Relaxed crystal structures

TbSF (P4/nmm), relaxed in r2SCAN:
{"group": "P4/nmm", "origin": 2, "cell": {"a": 3.791, "c": 6.813}, "sites": [["Tb", "2c", 0.25, 0.25, 0.2265], ["S", "2c", 0.25, 0.25, 0.6459], ["F", "2a", 0.75, 0.25, 0]]}

TbTiO3F (C2/m), relaxed in r2SCAN:
{"group": "C2/m", "cell": {"a": 9.991, "b": 3.739, "c": 9.089, "beta": 105.29}, "sites": [["Tb", "4i", 0.2371, 0, 0.1814], ["Ti", "4i", 0.384, 0, 0.5797], ["O", "4i", 0.1739, 0, 0.4305], ["O", "4i", 0.3646, 0, 0.7785], ["O", "4i", 0.4259, 0, 0.3685], ["F", "4i", 0.1605, 0, 0.9223]]}

TbTiO3F (P21/c), relaxed in r2SCAN:
{"group": "P2_1/c", "cell": {"a": 5.306, "b": 10.856, "c": 5.022, "beta": 97.97}, "sites": [["Tb", "4e", 0.2635, 0.1215, -0.0077], ["Ti", "4e", 0.2535, 0.6685, 0.0449], ["O", "4e", -0.0053, 0.7181, 0.2353], ["O", "4e", 0.4753, 0.7207, 0.7725], ["O", "4e", 0.3848, 0.5425, 0.2438], ["F", "4e", 0.1068, 0.5437, 0.7459]]}

LuTiO3F (C2/m), no spin, relaxed in r2SCAN:
{"group": "C2/m", "cell": {"a": 9.992, "b": 3.687, "c": 8.866, "beta": 105.91}, "sites": [["Lu", "4i", 0.2354, 0, 0.1796], ["Ti", "4i", 0.3865, 0, 0.5839], ["O", "4i", 0.1733, 0, 0.4277], ["O", "4i", 0.3637, 0, 0.7862], ["O", "4i", 0.4234, 0, 0.3642], ["F", "4i", 0.1598, 0, 0.9224]]}

LuTiO3F (P21/c), no spin, relaxed in r2SCAN:
{"group": "P2_1/c", "cell": {"a": 5.205, "b": 10.676, "c": 4.984, "beta": 98.02}, "sites": [["Lu", "4e", 0.2671, 0.1228, -0.0083], ["Ti", "4e", 0.2506, 0.6665, 0.0445], ["O", "4e", -0.012, 0.7179, 0.2382], ["O", "4e", 0.4772, 0.72, 0.7723], ["O", "4e", 0.3869, 0.5402, 0.2489], ["F", "4e", 0.1028, 0.5425, 0.7419]]}

TbTiO3F (C2/m), relaxed in HSEsol:
{"group": "C2/m", "cell": {"a": 9.905, "b": 3.712, "c": 9.017, "beta": 104.7}, "sites": [["Tb", "4i", 0.2396, 0, 0.1828], ["Ti", "4i", 0.3824, 0, 0.5778], ["O", "4i", 0.1753, 0, 0.4314], ["O", "4i", 0.3616, 0, 0.7755], ["O", "4i", 0.4274, 0, 0.3694], ["F", "4i", 0.1612, 0, 0.9242]]}

TbTiO3F (P21/c), relaxed in HSEsol:
{"group": "P2_1/c", "cell": {"a": 5.26, "b": 10.746, "c": 4.974, "beta": 98.22}, "sites": [["Tb", "4e", 0.2635, 0.1212, -0.0094], ["Ti", "4e", 0.2526, 0.6699, 0.045], ["O", "4e", -0.0008, 0.7209, 0.2451], ["O", "4e", 0.476, 0.7205, 0.7748], ["O", "4e", 0.3831, 0.5434, 0.2441], ["F", "4e", 0.1079, 0.5426, 0.7486]]}

TbAsO4 (I41/amd), relaxed in r2SCAN:
{"group": "I4_1/amd", "origin": 2, "cell": {"a": 7.093, "c": 6.308}, "sites": [["Tb", "4a", 0, 0.75, 0.125], ["As", "4b", 0, 0.25, 0.375], ["O", "16h", 0, 0.069, 0.2015]]}
